Relaxed structures: P21/m PbTi3O7(001) on R-3m RbTmS2(0001)

1 cell of PbTi3O7(001) on 2 of RbTmS2(0001), with [010] along [11-20]; the film is strained by +4.7% and +4.6% in the plane and −3.6% along its normal. The learned potential PET-MAD placed the film on the substrate, for up to three pairs of terminations. DFT then relaxed up to 6 Å on each side of the interface, with the rest of the substrate held and the rest of the film rigid, and the same atoms of each slab alone.

The interface (28 O, 4 Pb, 6 Rb, 12 S, 12 Ti and 6 Tm atoms), relaxed in r2SCAN+rVV10:
68
Lattice="-1.9909 3.4483 0 -5.9726 -3.4483 0 0 0 56" pbc="T T F"
Rb -4.003 -0.012 6.554
S -1.996 -1.15 8.622
S -5.975 -1.148 8.64
Tm -4.003 -2.309 10.139
Tm -1.981 1.154 10.108
S -3.973 0.008 11.633
S -0.014 -0.006 11.634
Rb -5.973 -1.149 13.956
Rb -1.991 -1.149 13.956
S -3.982 -2.299 16.305
S -1.991 1.149 16.305
Tm -3.982 0 17.759
Tm 0 0 17.759
S -5.973 -1.149 19.212
S -1.991 -1.149 19.212
Rb -3.982 -2.299 21.561
Rb -1.991 1.149 21.561
S -5.966 -3.445 23.933
S -3.991 -0.006 23.904
Tm -2 -1.155 25.353
Tm -5.953 -1.139 25.394
S -3.969 -2.292 26.835
S -1.997 1.145 26.799
Pb -3.55 0.249 28.859
O -1.705 -0.985 29.558
Rb -6.393 -1.393 30.023
Ti -1.577 -0.91 31.419
O -2.95 0.596 31.407
O -2.079 3.396 31.69
O -5.208 -0.711 32.857
O -4.521 1.986 32.982
Ti -3.724 0.152 33.26
Pb -7.268 0.394 33.786
O -1.943 1.17 33.984
O -3.873 0.067 35.175
Ti -2.09 1.028 35.756
O -6.341 -1.363 35.95
O -1.201 -0.667 36.102
Ti -4.952 -0.477 36.633
O -3.716 -2.13 37.032
O -2.936 0.626 37.595
Ti -3.693 2.421 37.988
O -5.449 -0.84 38.523
O -0.307 -0.144 38.668
Ti -4.575 -2.523 38.866
O -2.798 -1.595 39.459
O -4.748 -2.711 40.654
Pb -1.3 1.557 40.874
Ti -5.019 1.641 41.404
O -4.263 -0.123 41.655
O -1.507 -0.811 41.813
O -6.521 -1.498 43.04
O -5.76 1.262 43.198
Ti -5.006 -0.482 43.445
Pb -0.777 -0.369 43.978
O -3.281 0.397 44.203
O -5.174 -0.649 45.449
Ti -3.459 0.251 46.03
O -1.77 1.312 46.012
O -2.487 -1.39 46.424
Ti -6.376 -1.336 46.706
O -5.274 -3.003 47.005
O -3.678 0.219 47.995
Ti -2.54 -1.449 48.407
O -6.475 -1.399 48.59
Ti -5.46 -3.109 48.833
O -1.13 -0.619 49.179
O -3.939 -2.238 49.386

The strained slab of P21/m PbTi3O7(001) alone (28 O, 4 Pb and 12 Ti atoms), relaxed in r2SCAN+rVV10:
44
Lattice="-1.9909 3.4483 0 -5.9726 -3.4483 0 0 0 33.6" pbc="T T F"
O -4.947 1.733 7.114
Pb -5.037 -0.617 7.418
Ti -3.789 2.404 8.404
O -2.235 3.287 8.412
O -3.058 0.527 8.562
O -5.183 -0.691 9.791
O -4.459 2.021 10.146
Ti -3.667 0.172 10.394
Pb -7.438 0.235 10.527
O -1.955 1.174 11.057
O -3.863 0.069 12.279
Ti -2.093 1.026 12.856
O -6.344 -1.365 13.049
O -1.205 -0.669 13.202
Ti -4.955 -0.479 13.733
O -3.719 -2.132 14.132
O -2.939 0.624 14.694
Ti -3.696 2.42 15.088
O -5.452 -0.842 15.622
O -0.31 -0.146 15.768
Ti -4.578 -2.525 15.966
O -2.801 -1.597 16.559
O -4.751 -2.713 17.753
Pb -1.303 1.555 17.974
Ti -5.022 1.639 18.504
O -4.266 -0.125 18.755
O -1.51 -0.813 18.913
O -6.524 -1.5 20.14
O -5.763 1.26 20.298
Ti -5.01 -0.484 20.544
Pb -0.78 -0.371 21.078
O -3.284 0.395 21.302
O -5.178 -0.651 22.549
Ti -3.462 0.25 23.13
O -1.773 1.31 23.111
O -2.49 -1.392 23.524
Ti -6.379 -1.338 23.806
O -5.277 -3.006 24.105
O -3.681 0.217 25.094
Ti -2.544 -1.451 25.506
O -6.479 -1.401 25.69
Ti -5.463 -3.111 25.933
O -1.133 -0.621 26.278
O -3.942 -2.24 26.486

The interface (28 O, 4 Pb, 6 Rb, 12 S, 12 Ti and 6 Tm atoms), relaxed in r2SCAN+rVV10:
68
Lattice="-1.9909 3.4483 0 -5.9726 -3.4483 0 0 0 57.6" pbc="T T F"
Rb -4.003 -0.012 7.086
S -1.996 -1.15 9.154
S -5.975 -1.148 9.172
Tm -1.981 1.154 10.64
Tm -4.003 -2.309 10.671
S -3.973 0.008 12.165
S -0.014 -0.006 12.166
Rb -5.973 -1.149 14.488
Rb -1.991 -1.149 14.488
S -3.982 -2.299 16.837
S -1.991 1.149 16.837
Tm -3.982 0 18.291
Tm 0 0 18.291
S -5.973 -1.149 19.744
S -1.991 -1.149 19.744
Rb -3.982 -2.299 22.093
Rb -1.991 1.149 22.093
S -3.986 0.003 24.435
S -0.025 -0.008 24.41
Tm -6.012 -1.166 25.882
Tm -1.987 -1.142 25.912
S -4.015 -2.31 27.254
S -1.995 1.153 27.373
Rb -4.146 -0.081 29.439
O -4.692 -2.687 31.13
O -1.998 -1.132 31.382
Ti -0.273 -0.139 31.599
O -1.313 1.562 31.823
Ti -3.373 -1.925 32.227
O -4.525 -0.29 32.562
O -0.089 -0.031 33.427
Ti -1.216 1.617 33.743
O -3.317 -1.891 34.168
O -2.585 0.831 34.449
Ti -4.339 -0.181 34.529
O -6.004 -1.158 35.062
O -4.11 -0.045 36.329
Pb -1.568 -0.897 36.55
Ti -5.753 -1.083 37.08
O -4.603 -2.619 37.331
O -1.404 1.546 37.488
O -4.275 2.097 38.716
O -5.055 -0.63 38.874
Ti -3.92 -2.155 39.12
Pb -2.152 1.135 39.653
O -7.536 0.238 39.878
O -3.613 -2.067 41.074
Ti -7.295 0.321 41.663
O -3.098 2.807 41.857
O -6.271 -1.296 42.009
Ti -2.569 -1.401 42.54
O -3.746 0.15 42.939
O -4.533 -2.596 43.502
Ti -5.709 -1.043 43.895
O -2.007 -1.153 44.43
O -1.198 1.639 44.575
Ti -2.977 0.698 44.773
O -4.689 -0.374 45.35
O -2.788 0.747 46.568
Pb -0.306 -0.172 47.111
Ti -4.483 -0.285 47.233
O -3.301 -1.865 47.48
O -6.012 -1.128 47.846
O -3.862 0.1 49.054
Ti -2.621 -1.482 49.228
O -1.067 -0.593 49.223
Pb -5.867 -1.055 50.211
O -3.775 -2.15 50.514

The strained slab of P21/m PbTi3O7(001) alone (28 O, 4 Pb and 12 Ti atoms), relaxed in r2SCAN+rVV10:
44
Lattice="-1.9909 3.4483 0 -5.9726 -3.4483 0 0 0 33.6" pbc="T T F"
O -4.765 -2.736 7.122
O -1.968 -1.119 7.339
Ti -0.31 -0.162 7.662
O -1.327 1.547 7.903
Ti -3.388 -1.917 8.103
O -4.51 -0.297 8.517
O -0.135 -0.063 9.487
Ti -1.236 1.601 9.787
O -3.319 -1.912 10.078
Ti -4.378 -0.128 10.471
O -2.61 0.811 10.479
O -6.006 -1.155 11.048
O -4.136 -0.052 12.301
Pb -1.593 -0.904 12.522
Ti -5.779 -1.09 13.052
O -4.629 -2.626 13.303
O -1.429 1.539 13.46
O -4.3 2.09 14.688
O -5.08 -0.637 14.845
Ti -3.946 -2.162 15.092
Pb -2.177 1.129 15.625
O -7.561 0.231 15.85
O -3.638 -2.073 17.045
Ti -7.32 0.314 17.635
O -1.133 -0.648 17.828
O -6.296 -1.303 17.981
Ti -2.595 -1.408 18.512
O -3.772 0.144 18.911
O -4.558 -2.603 19.473
Ti -5.735 -1.049 19.866
O -2.032 -1.159 20.401
O -1.224 1.632 20.547
Ti -3.003 0.691 20.745
O -4.715 -0.381 21.322
O -2.813 0.74 22.539
Pb -0.332 -0.179 23.083
Ti -4.508 -0.292 23.205
O -3.326 -1.872 23.452
O -6.038 -1.135 23.818
O -3.888 0.093 25.026
Ti -2.646 -1.489 25.2
O -1.093 -0.6 25.195
Pb -5.892 -1.061 26.183
O -3.8 -2.156 26.486
